Relaxed structures from a DFT study of the aqueous cleavage of the Si-N bond of Si(OH)3-NHCH3 (a cluster model of SiCN) by water (helped by H3PO4); 3 further explicit waters

They can include metastable forms and fragments. Learned potentials proposed many of the starting structures.

The reactants' complex (1 C, 18 H, 1 N, 11 O, 1 P and 1 Si atoms, singlet), relaxed in B3LYP-D4 in a continuum of water:
33
pbc="F F F"
C 1.621 2.376 1.598
N 1.132 1.006 1.256
Si -0.333 0.404 2.171
O -1.55 1.358 1.727
O 0.008 0.497 3.751
O -0.467 -1.155 1.775
O -2.196 -1.687 -0.087
O -1.378 0.214 -3.064
P -1.09 1.184 -1.837
O 0.335 1.027 -1.37
O -1.319 2.627 -2.491
O -2.161 1.034 -0.783
O 1.631 -1.416 -1.613
O -0.767 -2.282 -2.394
O 1.925 -2.372 0.983
H 0.81 3.094 1.429
H 2.473 2.621 0.952
H 1.932 2.406 2.649
H 1.908 0.336 1.348
H -1.839 1.312 0.76
H 0.127 1.351 4.193
H -1.132 -1.423 1.052
H -2.386 -0.76 -0.358
H -1.732 -2.06 -0.871
H -1.179 -0.753 -2.88
H 0.874 0.996 0.231
H -0.637 2.889 -3.132
H 1.237 -0.519 -1.505
H 1.774 -1.751 -0.697
H 0.188 -2.121 -2.147
H -0.781 -3.012 -3.031
H 1.915 -3.339 1.041
H 1.059 -2.082 1.343

The products' complex (1 C, 18 H, 1 N, 11 O, 1 P and 1 Si atoms, singlet), relaxed in B3LYP-D4 in a continuum of water:
33
pbc="F F F"
C -2.908 -2.259 0.883
N -1.466 -1.956 1.035
Si 0.648 1.193 1.924
O 1.496 -0.152 2.275
O 0.503 2.062 3.306
O -0.843 0.833 1.344
O 0.028 3.259 -1.07
O -1.373 -0.495 -3.372
P -0.436 -0.269 -2.092
O 0.899 0.278 -2.76
O -0.175 -1.575 -1.384
O -1.116 0.807 -1.281
O 2.106 -1.675 0.154
O 2.89 0.729 -1.07
O 1.47 2.106 0.84
H -3.36 -1.491 0.243
H -3.387 -2.252 1.87
H -3.02 -3.246 0.418
H -0.989 -2.646 1.626
H -1.314 -1.016 1.448
H 0.104 1.641 4.082
H -0.973 0.836 0.351
H -0.64 3.898 -0.779
H -0.47 2.426 -1.263
H -1.094 -1.225 -3.95
H -0.979 -1.922 0.104
H 1.285 -1.716 -0.394
H 1.706 -0.774 1.522
H 2.631 -0.983 -0.297
H 1.663 0.448 -2.128
H 3.668 1.197 -1.409
H 2.508 1.296 -0.357
H 0.939 2.644 0.183

An intermediate (1 C, 18 H, 1 N, 11 O, 1 P and 1 Si atoms, singlet), relaxed in B3LYP-D4 in a continuum of water:
33
pbc="F F F"
C -2.587 -2.362 -0.946
N -2.126 -1.089 -1.55
Si -0.4 -0.34 -0.997
O 0.289 -1.721 -1.619
O -0.967 -0.328 0.575
O -0.752 0.948 -1.977
O 2.599 -1.989 2.165
O 2.549 2.368 -0.004
P 1.873 1.084 0.61
O 0.856 1.392 1.673
O 1.239 0.29 -0.552
O 3.121 0.308 1.144
O -0.855 3.439 0.91
O 0.571 3.396 -1.389
O -0.046 -2.562 1.959
H -1.851 -3.148 -1.154
H -3.56 -2.652 -1.366
H -2.682 -2.234 0.138
H -2.835 -0.368 -1.382
H -1.742 3.061 0.807
H -0.47 -1.808 1.489
H -0.186 1.743 -1.897
H 2.912 -0.611 1.554
H 3.058 -2.693 1.681
H 1.901 2.878 -0.585
H -0.462 0.278 1.165
H -2.101 -1.197 -2.569
H -0.041 3.572 -0.626
H -0.305 2.701 1.267
H 1.251 -1.759 -1.52
H 0.599 4.205 -1.923
H -0.481 -2.597 2.825
H 1.631 -2.207 2.094

An intermediate (1 C, 18 H, 1 N, 11 O, 1 P and 1 Si atoms, singlet), relaxed in B3LYP-D4 in a continuum of water:
33
pbc="F F F"
C -1.759 -2.085 3.308
N -1.679 -1.58 1.915
Si -0.368 -0.217 1.48
O 0.818 -1.278 1.942
O -1.122 0.794 2.556
O -0.922 -0.28 -0.077
O 0.129 3.191 -0.185
O 0.488 1.863 -4.456
P 0.643 0.939 -3.151
O 2.1 0.977 -2.796
O 0.211 -0.488 -3.713
O -0.336 1.376 -2.084
O -0.318 -2.276 -1.844
O 2.882 0.344 -0.342
O 0.913 1.093 1.119
H -1.978 -1.249 3.982
H -0.798 -2.533 3.584
H -2.553 -2.84 3.389
H -1.522 -2.374 1.285
H 1.734 -0.967 1.953
H -0.689 1.638 2.745
H -0.641 0.385 -0.762
H -0.716 3.574 0.095
H -0.079 2.635 -0.984
H -0.428 1.959 -4.767
H -2.598 -1.214 1.642
H 0.035 -1.186 -3.007
H 0.487 -2.731 -1.551
H -0.553 -1.667 -1.103
H 2.622 0.588 -1.277
H 3.694 0.839 -0.155
H 1.718 0.806 0.551
H 0.585 1.962 0.708

An intermediate (1 C, 18 H, 1 N, 11 O, 1 P and 1 Si atoms, singlet), relaxed in B3LYP-D4 in a continuum of water:
33
pbc="F F F"
C 2.773 -0.736 -1.987
N 2.472 0.181 -0.862
Si 1.54 -0.52 0.732
O 0.717 -1.029 2.205
O 1.535 1.083 1.244
O 2.872 -1.499 0.943
O -3.216 -0.372 -1.601
O -1.527 -0.084 2.953
P -2.695 0.109 1.927
O -2.338 -0.9 0.76
O -2.627 1.56 1.325
O -4.019 -0.104 2.557
O -0.756 0.628 -2.19
O -0.603 2.378 -0.039
O 0.314 -1 -0.304
H 1.834 -1.129 -2.395
H 3.318 -0.202 -2.778
H 3.385 -1.569 -1.621
H 1.927 0.972 -1.221
H 0.624 -1.986 2.328
H 1.262 1.208 2.165
H 2.875 -2.032 1.751
H -2.756 -0.692 -0.151
H -3.892 0.323 -1.604
H -0.621 -0.441 2.617
H 3.349 0.599 -0.535
H -1.795 1.84 0.795
H -0.308 0.648 -3.049
H -2.399 0.05 -1.968
H 0.205 2.028 0.397
H -0.643 1.901 -0.899
H -0.538 -1.179 0.14
H -0.269 -0.033 -1.635
